Relaxed structures: amorphous Ga54In46 oxide

A learned potential made each cell by melting and quenching, and DFT then relaxed it at 0 K.

A cell of the glass, with its volume free (Ga22In18O60), relaxed in r2SCAN+rVV10:
100
Lattice="10.7554 0 0 0 10.7554 0 0 0 10.7554" pbc="T T T"
O 6.107 1.919 0.025
O 2.966 9.844 0.033
O 1.15 2.866 0.122
O 4.008 4.159 0.114
Ga 7.787 7.383 0.121
In 10.198 9.336 0.342
In 2.434 7.709 0.495
In 5.365 5.504 0.843
O 8.078 9.398 0.812
O 3.487 1.772 1.081
In 10.18 2.027 1.063
O 9.056 6.709 1.419
O 6.375 7.249 1.421
O 5.331 10.268 1.39
Ga 3.501 0.026 1.537
In 2.457 3.697 1.515
Ga 0.131 6.065 1.515
O 0.653 8.102 1.636
O 8.232 1.453 1.693
Ga 6.58 2.249 1.838
O 6.602 4.104 1.899
O 10.439 4.086 1.907
O 2.039 5.809 1.905
O 10.426 0.053 1.956
O 3.672 8.163 2.191
Ga 5.453 8.608 2.224
In 8.337 10.357 2.728
O 2.522 10.693 3.079
Ga 8.869 7.179 3.199
In 0.755 9.506 3.301
O 2.835 3.087 3.438
O 4.763 5.381 3.369
O 6.054 1.63 3.531
Ga 6.651 4.82 3.622
O 10.384 6.074 3.646
In 3.11 6.767 3.632
O 6.556 9.15 3.619
Ga 10.007 4.179 3.695
O 9.45 8.815 3.74
O 8.256 3.676 4.034
O 7.494 6.405 4.153
In 2.014 1.484 4.435
O 8.238 0.558 4.605
O 0.304 2.94 4.625
O 1.645 8.139 4.645
Ga 7.324 2.281 4.831
In 3.894 4.014 4.905
O 0.555 0.116 4.966
O 4.342 7.864 4.959
In 5.946 10.587 5.004
O 6.042 3.921 5.243
O 2.433 5.59 5.417
In 6.268 7.52 5.417
In 0.442 6.688 5.565
Ga 9.675 0.334 5.725
O 4.027 10.614 5.765
O 9.939 4.958 5.987
O 3.037 2.314 6.153
In 2.918 8.872 6.237
O 6.317 1.518 6.25
Ga 10.451 3.221 6.329
O 6.869 9.178 6.442
O 9.085 2.014 6.629
O 6.91 6.054 6.98
Ga 6.016 4.423 7.055
O 4.207 4.572 7.133
Ga 8.729 5.821 7.101
O 9.626 7.423 7.087
Ga 2.937 6.043 7.285
O 1.46 7.298 7.348
O 9.875 10.227 7.326
Ga 3.884 0.748 7.424
O 4.148 7.497 7.549
Ga 2.557 3.238 7.707
O 0.639 2.666 7.838
O 2.445 10.344 7.77
Ga 6.71 1.435 8.017
In 8.257 9.047 7.95
O 6.794 3.318 8.331
O 1.934 4.84 8.293
O 5.331 0.32 8.578
In 9.839 1.246 8.564
O 9.282 4.995 8.621
O 3.487 2.09 8.772
Ga 0.087 7.295 8.788
O 7.927 0.359 8.939
Ga 5.034 7.701 9.087
In 0.322 4.183 9.53
O 6.596 8.492 9.48
Ga 1.782 10.266 9.452
Ga 7.941 4.144 9.625
O 9.193 8.016 9.612
O 1.053 8.571 9.722
O 0.199 0.337 10.04
O 9.23 2.833 10.012
O 7.036 5.643 10.183
O 0.485 6.106 10.327
Ga 4.36 2.411 10.37
O 4.114 6.86 10.363
In 6.521 10.533 10.456

A cell of the glass, with its volume free (Ga21In19O60), relaxed in r2SCAN+rVV10:
100
Lattice="10.7645 0 0 0 10.7645 0 0 0 10.7645" pbc="T T T"
O 10.045 7.622 0.255
Ga 3.153 8.505 0.446
O 5.325 10.41 0.423
O 10.421 4.657 0.484
In 10.165 0.895 0.561
O 1.949 7.067 0.631
O 7.198 8.378 0.66
O 5.541 2.15 0.9
O 7.456 4.753 0.867
In 3.38 5.561 0.907
O 2.552 10.146 0.957
Ga 8.956 3.723 1.338
O 2.952 2.457 1.513
O 4.328 7.552 1.502
In 9.047 8.955 1.454
Ga 6.218 0.637 1.798
O 4.946 4.56 1.857
Ga 5.956 8.232 1.983
O 8.046 0.291 2.077
O 10.643 10.31 2.074
O 10.261 2.5 2.163
O 1.874 5.009 2.362
Ga 4.476 2.846 2.476
Ga 6.648 5.13 2.545
Ga 1.694 10.063 2.602
In 1.465 3.031 2.902
O 6.698 6.895 3.066
O 6.004 9.794 3.085
O 8.114 4.021 3.22
O 1.607 8.248 3.222
Ga 1.258 6.407 3.339
O 5.629 1.726 3.413
O 1.489 0.922 3.543
O 8.823 8.796 3.494
O 10.231 6.262 3.736
Ga 7.747 10.269 3.842
In 10.12 1.115 3.887
O 3.491 10.068 4.046
O 3.307 3.054 4.158
O 5.711 4.893 4.434
O 8.131 1.211 4.704
In 3.055 8.154 4.733
O 0.141 2.938 4.818
In 6.775 2.858 4.761
In 9.541 4.578 4.796
Ga 9.557 7.737 4.762
O 2.412 6.127 4.905
Ga 6.302 6.652 4.941
Ga 5.286 9.886 4.925
In 3.029 1.124 5.054
O 5.039 7.998 5.158
O 10.05 10.411 5.409
O 7.059 9.707 5.532
In 3.82 4.487 5.646
O 8.08 6.932 5.595
O 0.208 8.025 5.9
O 4.79 0.554 6.038
O 8.112 3.83 6.093
O 1.617 0.698 6.502
O 10.731 5.172 6.46
Ga 0.674 9.803 6.463
O 5.47 3.313 6.561
In 8.365 0.002 6.729
O 2.538 8.692 6.705
In 0.552 2.518 6.946
O 6.006 6.144 6.91
In 1.453 6.628 6.878
O 2.535 3.338 7.108
Ga 6.928 4.552 7.313
Ga 7.605 7.464 7.402
O 3.307 5.775 7.488
O 9.529 1.455 7.64
O 8.807 8.865 7.671
In 5.129 1.595 7.83
Ga 9.884 5.273 8.092
O 8.192 5.865 8.245
Ga 2.714 9.696 8.293
O 6.289 8.351 8.437
O 0.843 9.743 8.377
O 7.028 0.711 8.453
In 4.737 7.01 8.472
O 10.445 3.607 8.64
Ga 3.227 4.225 8.676
O 3.715 0.333 8.807
O 7.061 3.425 8.781
O 0.294 6.612 8.785
Ga 8.39 2.139 8.911
In 10.111 8.655 9.23
O 4.298 2.84 9.365
O 3.402 8.348 9.386
O 4.63 5.429 9.86
In 6.844 9.794 9.86
O 2.046 4.627 10.069
Ga 0.648 3.413 10.229
O 9.031 10.157 10.304
O 1.105 1.673 10.377
In 5.94 3.845 10.506
In 3.512 1.136 10.742
O 8.793 2.351 10.703
Ga 0.47 6.257 10.697

A cell of the glass, with its volume free (Ga22In18O60), relaxed in r2SCAN+rVV10:
100
Lattice="10.773 0 0 0 10.773 0 0 0 10.773" pbc="T T T"
In 7.282 5.391 0.438
Ga 1.359 7.467 0.473
In 9.673 9.174 0.6
O 1.187 5.571 0.702
O 7.267 1.625 0.812
O 2.251 0.515 0.941
O 5.551 9.819 0.942
In 9.26 2.206 1.088
O 3.688 4.48 1.107
Ga 10.229 4.991 1.117
O 5.924 6.833 1.345
O 4.667 2.128 1.477
O 10.157 0.304 1.597
O 9.064 6.335 1.57
O 2.902 7.777 1.654
O 0.382 8.31 1.947
In 4.067 0.055 2.007
Ga 6.449 8.511 1.952
O 6.839 4.107 2.219
In 4.083 6.243 2.192
O 8.27 8.902 2.277
O 10.316 3.616 2.388
Ga 1.244 0.751 2.527
Ga 6.444 2.194 2.468
Ga 3.594 3.346 2.696
Ga 1.875 8.58 2.996
O 2.064 2.405 3.05
O 8.233 1.893 3.198
Ga 9.112 7.028 3.269
O 2.56 10.25 3.329
O 5.595 0.761 3.354
In 9.094 10.683 3.409
O 2.841 5.001 3.532
O 5.547 8.785 3.567
Ga 6.376 4.866 3.853
O 7.399 6.541 3.86
O 5.057 3.36 3.954
In 1.031 4.088 3.961
O 0.206 0.432 4.055
In 9.063 3.485 4.241
O 10.06 5.547 4.177
O 4.954 6.106 4.375
O 2.211 7.737 4.577
O 9.813 8.096 4.694
Ga 6.105 7.488 4.756
In 5.978 10.419 5.026
O 8.102 10.379 5.141
O 7.4 4.148 5.244
O 10.697 2.912 5.331
In 3.159 6.04 5.55
Ga 10.493 6.535 5.795
Ga 2.633 9.025 5.845
In 0.915 1.082 5.904
In 4.678 2.754 5.921
O 1.246 5.243 5.854
Ga 8.585 8.738 5.94
O 4.106 10.076 5.946
O 2.681 2.22 6.051
O 6.65 8.492 6.159
O 1.095 9.845 6.448
O 8.696 6.584 6.646
O 5.832 1.065 6.671
O 3.789 4.486 6.927
Ga 7.627 4.997 6.916
O 3.25 7.612 6.999
In 1.731 3.723 7.254
O 6.184 3.508 7.441
O 0.318 7.273 7.411
O 6.139 6.068 7.47
O 8.693 9.174 7.724
O 0.559 2.034 7.87
O 9.069 4.33 7.92
In 4.483 10.539 7.971
Ga 6.758 1.918 8.1
In 7.001 7.853 8.284
Ga 5.072 4.834 8.363
In 0.987 8.988 8.41
O 8.519 1.589 8.501
O 2.59 10.622 8.634
Ga 9.964 3.004 8.846
In 9.869 6.205 8.759
Ga 3.73 7.535 8.802
O 5.184 8.708 8.841
Ga 9.038 10.612 8.795
O 0.811 4.681 8.917
O 5.656 1.004 9.33
O 3.711 5.759 9.364
O 7.959 6.647 9.633
O 10.684 10.386 9.557
O 2.999 3.015 9.71
In 1.576 1.175 9.821
O 2.317 8.109 9.781
O 5.896 4.157 9.981
Ga 2.258 4.73 10.154
O 10.557 7.706 10.157
O 7.999 9.898 10.19
O 10.747 2.363 10.416
Ga 6.589 0.175 10.716
Ga 4.563 3.185 10.75
O 8.993 4.154 10.755

A cell of the glass, with its volume free (Ga21In19O60), relaxed in r2SCAN+rVV10:
100
Lattice="10.8202 0 0 0 10.8202 0 0 0 10.8202" pbc="T T T"
O 10.746 2.009 0.124
O 1.882 4.698 0.192
Ga 6.358 5.842 0.154
O 7.441 7.374 0.217
In 8.921 3.599 0.316
O 4.512 5.588 0.277
O 0.311 9.736 0.526
O 2.741 8.194 0.556
In 9.461 0.309 0.848
Ga 3.981 1.471 0.768
Ga 4.518 8.673 0.765
Ga 2.14 10.162 1.014
O 4.107 10.458 1.007
O 7.421 9.966 1.103
O 7.242 4.718 1.339
O 8.284 1.938 1.433
O 2.242 1.242 1.473
In 2.574 6.286 1.538
In 1.174 3.054 1.609
O 5.044 2.445 1.82
O 0.539 6.904 1.799
Ga 7.415 8.268 1.812
O 10.136 3.981 1.978
O 5.556 8.009 2.097
In 6.756 1.482 2.621
In 9.776 5.882 2.625
O 2.79 4.093 2.665
In 0.041 8.716 2.674
O 1.818 9.798 2.835
O 9.526 10.291 2.904
O 8.649 7.642 3.019
Ga 6.772 4.625 3.121
O 0.65 2.08 3.413
Ga 1.818 0.674 3.55
O 3.149 6.78 3.487
Ga 4.155 3.031 3.552
O 6.215 10.647 3.752
O 3.538 1.288 3.972
O 6.066 3.135 3.963
O 8.431 4.812 3.976
O 6.058 6.045 3.98
In 9.79 3.086 4.089
In 4.905 7.754 4.09
O 0.144 5.176 4.307
O 8.216 1.593 4.436
In 2.268 5.17 4.495
In 8.124 10.067 4.472
O 0.231 7.947 4.739
Ga 4.771 0.225 4.873
O 3.888 9.411 4.952
O 3.653 3.842 5.229
O 1.259 0.089 5.306
In 7.625 6.353 5.385
O 6.715 8.407 5.364
Ga 7.086 2.221 5.796
Ga 10.742 6.372 5.759
Ga 0.323 9.39 5.839
O 5.37 1.523 6.047
O 10.612 2.826 5.99
O 9.391 9.837 6.064
O 1.586 5.887 6.36
Ga 0.908 1.46 6.476
O 7.784 3.817 6.549
Ga 3.125 9.153 6.619
O 9.227 6.456 6.765
O 6.187 6.113 6.877
In 4.01 2.934 7.047
O 3.832 7.489 7.09
O 7.827 1.229 7.314
O 1.439 9.055 7.298
In 5.836 8.142 7.393
O 2.425 1.721 7.487
O 4.517 10.029 7.475
In 9.493 2.931 7.73
Ga 6.658 4.61 7.847
Ga 2.691 6.226 7.75
O 10.686 0.952 8.003
In 9.054 10.322 8.035
O 5.661 3.118 8.337
O 3.492 4.686 8.322
O 7.41 8.868 8.52
O 0.441 3.676 8.7
Ga 6.921 1.739 8.904
O 9.973 8.612 8.939
O 1.525 6.697 9.126
In 8.653 7.052 9.189
Ga 4.205 10.415 9.233
O 8.141 3.11 9.312
O 7.062 5.64 9.288
In 1.354 1.764 9.386
In 1.093 8.726 9.523
Ga 0.576 5.193 9.715
O 2.393 10.51 9.737
O 8.294 0.323 9.795
O 5.674 0.639 9.786
O 5.179 8.86 9.876
O 3.342 2.466 10.141
Ga 3.578 4.305 10.121
Ga 6.882 9.865 10.125
O 9.715 5.55 10.313

A cell of the glass, with its volume free (Ga22In18O60), relaxed in r2SCAN+rVV10:
100
Lattice="10.8149 0 0 0 10.8149 0 0 0 10.8149" pbc="T T T"
O 0.036 6.07 0.238
O 5.547 10.428 0.231
In 1.786 7.257 0.286
O 10.125 3.092 0.44
In 5.393 8.053 0.38
O 5.121 5.978 0.579
In 3.468 0.063 0.695
O 7.927 6.756 0.694
O 3.424 8.707 0.828
In 6.827 4.994 1.005
O 9.459 9.127 1.287
In 0.613 4.501 1.406
Ga 3.856 3.033 1.62
O 2.457 5.552 1.581
In 8.786 2.144 1.733
O 2.013 2.769 1.705
In 0.246 10.189 1.995
O 4.441 1.366 2.133
O 6.351 8.555 2.131
In 6.097 10.762 2.242
O 1.277 8.155 2.297
O 7.683 3.804 2.394
In 8.321 7.776 2.441
O 2.231 10.68 2.405
O 4.88 4.227 2.66
Ga 2.997 8.76 2.738
O 7.819 0.688 2.835
O 10.371 1.148 2.831
Ga 3.552 5.502 3.082
O 9.77 6.482 3.127
Ga 0.979 2.264 3.181
O 0.049 3.841 3.295
O 4.508 9.849 3.252
O 3.982 7.276 3.404
Ga 0.249 7.61 3.767
Ga 5.67 8.129 3.884
Ga 3.39 0.398 4.003
In 6.732 4.4 4.141
O 6.744 6.537 4.171
O 10.603 9.374 4.214
O 7.776 8.828 4.265
O 2.115 1.765 4.533
In 8.83 10.657 4.506
O 3.06 4.459 4.628
In 10.049 5.078 4.768
O 1.055 6.344 4.789
O 2.435 9.604 4.823
O 4.612 1.198 5.186
O 8.437 3.91 5.229
Ga 4.028 2.982 5.459
O 5.291 8.985 5.539
O 10.411 0.803 5.696
O 7.63 0.933 5.793
O 5.577 3.917 5.759
Ga 7.63 7.484 5.775
Ga 0.741 10.07 5.778
Ga 2.357 5.649 5.89
O 9.356 6.792 5.911
Ga 3.518 8.687 6.002
O 3.69 6.854 6.159
Ga 1.323 1.956 6.279
O 0.141 3.398 6.434
In 5.986 10.768 6.509
In 8.949 2.351 6.563
O 7.56 9.063 6.897
O 2.937 2.881 6.955
O 1.758 0.357 7.051
O 6.65 6.416 7.068
O 0.755 8.746 7.075
Ga 6.363 4.599 7.337
O 1.453 5.639 7.467
In 10.568 7.034 7.571
O 7.399 3.18 7.82
O 3.722 9.026 7.804
In 4.656 7.015 8.015
Ga 0.524 4.176 8.147
O 5.496 0.897 8.392
O 4.856 4.852 8.431
O 9.72 2.207 8.643
O 9.917 5.271 8.573
Ga 7.594 8.551 8.619
In 1.956 9.753 8.597
In 3.585 2.192 8.797
O 9.214 7.79 9.197
O 1.462 3.049 9.285
O 6 7.992 9.28
Ga 8.271 3.056 9.449
O 3.143 6.592 9.626
O 8.079 10.11 9.566
Ga 6.654 0.495 9.816
O 2.662 0.588 9.753
Ga 0.165 1.924 10.03
O 0.787 8.761 9.992
O 7.877 4.693 10.092
Ga 4.088 5.102 10.126
Ga 9.189 6.084 10.192
Ga 9.783 9.444 10.283
O 4.137 3.298 10.595
O 7.479 1.903 10.719
O 10.678 0.288 10.784

A cell of the glass, with its volume free (Ga22In18O60), relaxed in r2SCAN+rVV10:
100
Lattice="10.7557 0 0 0 10.7557 0 0 0 10.7557" pbc="T T T"
In 9.178 3.779 0.222
O 8.278 8.632 0.284
In 5.967 3.7 0.427
O 5.677 10.206 0.597
O 3.361 8.766 0.855
O 4.059 4.551 1.061
O 5.528 7.43 1.143
O 10.652 10.179 1.081
O 7.579 5.084 1.182
O 3.546 1.336 1.34
In 2.4 3.101 1.37
In 2.035 10.31 1.474
Ga 10.211 1.328 1.556
O 1.543 6.471 1.562
O 6.39 2.142 1.763
In 3.639 6.66 1.76
In 8.975 9.299 2.134
O 9.214 3.107 2.157
Ga 5.58 9.052 2.184
O 1.082 1.49 2.431
Ga 4.933 1.376 2.596
O 8.941 0.577 2.671
Ga 7.85 2.052 3.05
Ga 8.19 4.855 2.985
O 1.699 3.825 3.207
O 7.198 9.165 3.223
O 4.694 10.425 3.164
O 1.985 9.377 3.406
O 9.791 5.616 3.54
In 1.083 5.842 3.469
O 10.055 8.294 3.607
O 3.341 5.805 3.683
O 4.646 7.998 3.674
O 7.341 6.403 3.838
O 4.236 2.459 3.881
O 7.347 3.608 4.009
Ga 0.833 2.399 4.161
Ga 3.404 4.05 4.339
Ga 3.609 9.416 4.286
O 6.802 1.115 4.356
Ga 8.963 7.022 4.456
In 0.373 9.762 4.702
O 9.957 2.772 4.842
In 5.437 6.401 4.754
Ga 7.348 10.197 4.772
O 1.253 0.839 5.153
In 5.973 2.767 5.341
O 4.868 4.54 5.433
O 9.144 10.23 5.42
O 2.276 3.18 5.631
O 1.218 5.823 5.608
Ga 2.809 1.257 6.03
O 3.471 10.057 6.004
O 6.396 9.526 6.239
O 9.286 7.255 6.251
O 4.662 1.447 6.441
O 1.012 8.851 6.51
Ga 9.595 3.045 6.57
Ga 0.38 7.162 6.613
O 6.149 6.6 6.695
Ga 1.701 4.488 6.959
O 8.697 4.523 7.194
Ga 5.002 10.372 7.171
Ga 9.346 10.744 7.165
O 8.538 1.647 7.286
In 7.445 7.989 7.412
O 6.189 3.046 7.502
O 0.334 3.387 7.686
O 2.714 1.462 7.916
Ga 4.314 2.702 7.919
O 3.338 4.347 7.931
In 6.678 4.992 7.92
O 0.669 6.049 8.078
O 0.094 0.268 8.248
O 8.586 9.445 8.24
In 1.843 9.777 8.3
Ga 9.66 5.467 8.45
O 5.969 0.401 8.7
O 3.895 9.536 8.663
Ga 7.372 1.753 8.765
O 8.085 6.45 8.827
In 1.135 2.082 9.184
O 6.133 8.292 9.35
O 0.677 8.471 9.506
O 5.592 5.287 9.717
O 4.594 2.637 9.78
O 7.572 3.306 9.762
Ga 3.664 4.794 9.805
O 3.224 6.651 9.932
In 9.893 9.83 9.901
Ga 6.974 9.901 10.04
O 8.231 0.529 10.063
Ga 4.343 8.216 10.06
O 2.091 0.308 10.181
In 4.222 0.583 10.192
O 1.98 3.853 10.244
O 10.111 5.429 10.259
In 1.112 6.601 10.281
O 10.466 2.165 10.684
In 7.129 6.787 10.691
